Relaxed surfaces of YTh2 (P6/mmm)

Miller indices refer to the conventional cell with roughly a = 5.7 Å, c = 3.6 Å. A slab's termination, or an adsorbate's site, needn't be the most stable one. Unless it was free, the lattice is the bulk crystal's, which may come from another functional.

A (11-20) slab (10 Th and 5 Y atoms), relaxed in r2SCAN:
15
Lattice="3.5182 0 0 0 9.8955 0 0 0 27.0463" pbc="T T F"
Y 0 0 7.923
Th 1.759 3.339 7.894
Th 1.759 6.557 7.894
Th 1.759 1.655 10.643
Y 0 4.948 10.62
Th 1.759 8.24 10.643
Y 0 0 13.523
Th 1.759 3.299 13.523
Th 1.759 6.596 13.523
Th 1.759 1.655 16.403
Y 0 4.948 16.426
Th 1.759 8.24 16.403
Y 0 0 19.124
Th 1.759 3.339 19.152
Th 1.759 6.557 19.152

A (10-11) slab (10 Th and 5 Y atoms), relaxed in r2SCAN:
15
Lattice="5.7131 0 0 2.8566 6.071 0 0 0 28.0446" pbc="T T F"
Th 5.713 5.74 7.941
Y 5.713 2.047 8.37
Th 2.857 4.388 8.76
Th 2.857 1.659 10.699
Y 5.713 4.032 11.16
Th 5.713 0.354 11.644
Th 2.857 3.756 13.55
Y 2.857 0.045 14.022
Th 5.713 2.405 14.494
Th 2.857 5.808 16.4
Y 2.857 2.129 16.885
Th 5.713 4.503 17.346
Th 5.713 1.774 19.284
Y 2.857 4.115 19.675
Th 2.857 0.422 20.104

A (0001) slab (8 Th and 4 Y atoms), relaxed in r2SCAN with the first 6 atoms held:
12
Lattice="5.7131 0 0 -2.8566 4.9477 0 0 0 27.9336" pbc="T T F"
Y 0 0 11.328
Th 2.857 1.649 13.087
Th 0 3.298 13.087
Y 0 0 14.846
Th 2.857 1.649 16.605
Th 0 3.298 16.605
Y 0 0 7.924
Th 2.857 1.649 9.576
Th 0 3.298 9.576
Y 0 0 18.405
Th 2.857 1.649 19.962
Th 0 3.298 19.962

A (11-22) slab (20 Th and 10 Y atoms), relaxed in r2SCAN:
30
Lattice="6.7095 0 0 0 9.8955 0 0 0 29.1007" pbc="T T F"
Y 0.148 0 7.956
Th 3.373 1.608 7.993
Th 3.373 8.287 7.993
Th 0.875 3.267 9.274
Th 0.875 6.629 9.274
Y 4.184 4.948 9.355
Y 1.827 0 10.845
Th 5.19 1.635 10.856
Th 5.19 8.26 10.856
Th 2.759 3.289 12.301
Y 6.102 4.948 12.256
Th 2.759 6.606 12.301
Y 3.692 0 13.841
Th 0.327 1.651 13.818
Th 0.327 8.245 13.818
Th 4.62 3.297 15.283
Y 1.254 4.948 15.26
Th 4.62 6.599 15.283
Y 5.554 0 16.845
Th 2.188 1.659 16.8
Th 2.188 8.237 16.8
Th 6.466 3.313 18.245
Th 6.466 6.583 18.245
Y 3.12 4.948 18.256
Y 0.762 0 19.745
Th 4.072 1.681 19.826
Th 4.072 8.215 19.826
Th 1.573 3.34 21.108
Y 4.799 4.948 21.145
Th 1.573 6.556 21.108

A (21-30) slab (16 Th and 8 Y atoms), relaxed in r2SCAN:
24
Lattice="3.5182 0 0 0 15.1156 0 0 0 29.9572" pbc="T T F"
Th 1.759 13.902 8.076
Y 0 10.814 8.543
Th 1.759 7.521 9.16
Th 1.759 4.335 9.726
Y 0 1.034 10.309
Th 1.759 12.934 10.989
Th 1.759 9.684 11.545
Y 0 6.454 12.113
Th 1.759 3.225 12.745
Th 1.759 0.002 13.424
Y 0 11.844 14.076
Th 1.759 8.623 14.683
Th 1.759 5.413 15.274
Y 0 2.191 15.881
Th 1.759 14.034 16.533
Th 1.759 10.811 17.213
Y 0 7.581 17.845
Th 1.759 4.352 18.412
Th 1.759 1.102 18.968
Y 0 13.002 19.648
Th 1.759 9.701 20.232
Th 1.759 6.515 20.797
Y 0 3.222 21.414
Th 1.759 0.133 21.881
